Relaxed surfaces of TeSeBe2 (I-42d)

Miller indices refer to the conventional cell with roughly a = 5.4 Å, c = 10.7 Å. A slab's termination, or an adsorbate's site, needn't be the most stable one. Unless it was free, the lattice is the bulk crystal's, which may come from another functional.

A (110) slab (12 Be, 6 Se and 6 Te atoms), relaxed in r2SCAN+rVV10:
24
Lattice="6.6033 0 0 -2.1952 6.2277 0 0 0 24.0121" pbc="T T F"
Te 2.222 3.081 7.004
Se 0.001 0.023 7.175
Be 2.535 5.332 7.632
Be 0.159 2.113 7.732
Be -1.211 5.414 8.993
Be 3.277 2.471 9.143
Se 5.44 3.162 9.12
Te 3.233 0.044 9.182
Be 0.005 2.463 10.946
Se 2.15 3.155 11.005
Te 6.551 0.032 11.057
Be 2.083 5.405 11.205
Be 3.181 2.291 12.807
Se 3.247 0.041 13.007
Te 5.453 3.146 12.955
Be -1.092 5.577 13.066
Te 2.136 3.158 14.83
Se 6.538 0.048 14.892
Be 2.179 5.585 14.869
Be -0.114 2.3 15.019
Be -0.939 5.227 16.28
Be 3.633 2.218 16.38
Se -1.097 3.137 16.837
Te 1.124 6.195 17.008

A (102) slab (24 Be, 12 Se and 12 Te atoms), relaxed in r2SCAN+rVV10:
48
Lattice="5.3951 0 0 0 15.2521 0 0 0 24.0072" pbc="T T F"
Te 5.381 11.376 7.024
Te 0.027 15.25 6.979
Se 0.033 3.885 7.163
Se 5.383 7.632 7.204
Be 4.394 2.05 7.578
Be 4.459 5.736 7.683
Be 4.221 13.34 7.686
Be 4.297 9.404 7.784
Be 1.254 7.737 9.032
Be 1.393 11.414 9.042
Te 2.616 1.907 9.11
Be 1.131 3.833 9.101
Be 1.267 15.137 9.105
Te 2.614 5.737 9.155
Se 2.616 9.528 9.182
Se 2.616 13.325 9.15
Be 4.128 1.895 11.027
Se 5.327 3.81 11.034
Te 5.334 11.434 11.023
Be 3.968 13.443 10.966
Se 5.332 15.241 10.975
Te 5.33 7.631 11.087
Be 3.818 9.536 11.116
Be 3.977 5.616 11.18
Be 1.28 3.907 12.827
Te 2.632 1.892 12.92
Be 1.12 15.239 12.891
Se 2.63 5.713 12.973
Be 1.431 7.628 12.98
Se 2.634 9.534 13.033
Be 1.271 11.332 13.041
Te 2.636 13.341 12.984
Se 5.314 15.247 14.826
Te 5.311 3.786 14.852
Be 3.828 5.69 14.906
Te 5.313 7.616 14.897
Be 3.965 9.638 14.902
Se 5.313 11.45 14.857
Be 3.952 1.786 14.975
Be 4.09 13.361 14.965
Be 1.599 0.119 16.223
Be 1.762 3.787 16.324
Be 1.524 11.435 16.321
Be 1.696 7.473 16.429
Se 2.685 1.891 16.803
Se 2.731 5.638 16.844
Te 2.724 9.526 17.028
Te 2.684 13.399 16.983

A (103) slab (32 Be, 16 Se and 16 Te atoms), relaxed in r2SCAN+rVV10 with the first 22 atoms held:
64
Lattice="10.0905 0 0 2.8846 10.3975 0 0 0 26.2224" pbc="T T F"
Se 10.803 2.602 11.242
Se 12.245 7.801 11.242
Be 2.834 3.255 11.616
Be 4.276 8.454 11.616
Se 4.315 1.602 11.99
Se 5.758 6.801 11.99
Be 6.356 2.436 12.448
Be 7.798 7.635 12.448
Te 7.918 0.603 12.737
Te 9.361 5.801 12.737
Be 10.121 1.549 13.111
Be 11.563 6.748 13.111
Te 2.873 4.802 13.485
Te 4.315 10.001 13.485
Be 3.715 0.369 13.775
Be 5.157 5.568 13.775
Se 6.476 3.802 14.233
Se 7.918 9.001 14.233
Be 8.597 4.456 14.607
Be 10.04 9.655 14.607
Se 10.079 2.803 14.98
Se 11.521 8.001 14.98
Te 1.237 1.993 7.259
Te 2.926 7.778 7.262
Be 3.235 10.093 7.855
Se 5.06 1.237 8.161
Be 3.379 2.585 8.216
Se 6.543 6.434 8.192
Be 5.038 7.922 8.241
Se 10.097 5.596 8.915
Be 6.941 1.843 8.979
Be 8.451 6.95 9.024
Se 8.609 0.398 9.058
Be 1.972 6.541 9.33
Be 0.494 1.377 9.462
Te 3.515 4.567 9.616
Te 5.044 9.782 9.776
Be 4.4 0.358 10.092
Be 5.762 5.503 10.063
Te 7.222 3.625 10.483
Te 8.65 8.809 10.486
Be 9.546 4.438 10.72
Be 10.944 9.544 10.818
Be 3.448 8.813 15.401
Be 2.008 3.739 15.505
Te 3.577 1.847 15.733
Te 5.04 7.003 15.741
Be 5.768 2.784 16.136
Be 7.241 7.887 16.154
Te 7.171 0.787 16.445
Te 8.698 5.935 16.611
Be 9.619 1.639 16.755
Be 11.039 6.826 16.897
Be 2.87 0.172 17.226
Be 4.276 5.314 17.215
Se 3.597 10.179 17.153
Se 2.158 5.005 17.316
Se 5.654 3.873 18.049
Be 7.78 4.161 18.005
Se 7.046 9.093 18.045
Be 9.111 9.595 17.988
Be 8.884 0.13 18.368
Te 9.317 2.55 18.959
Te 10.844 8.381 18.965
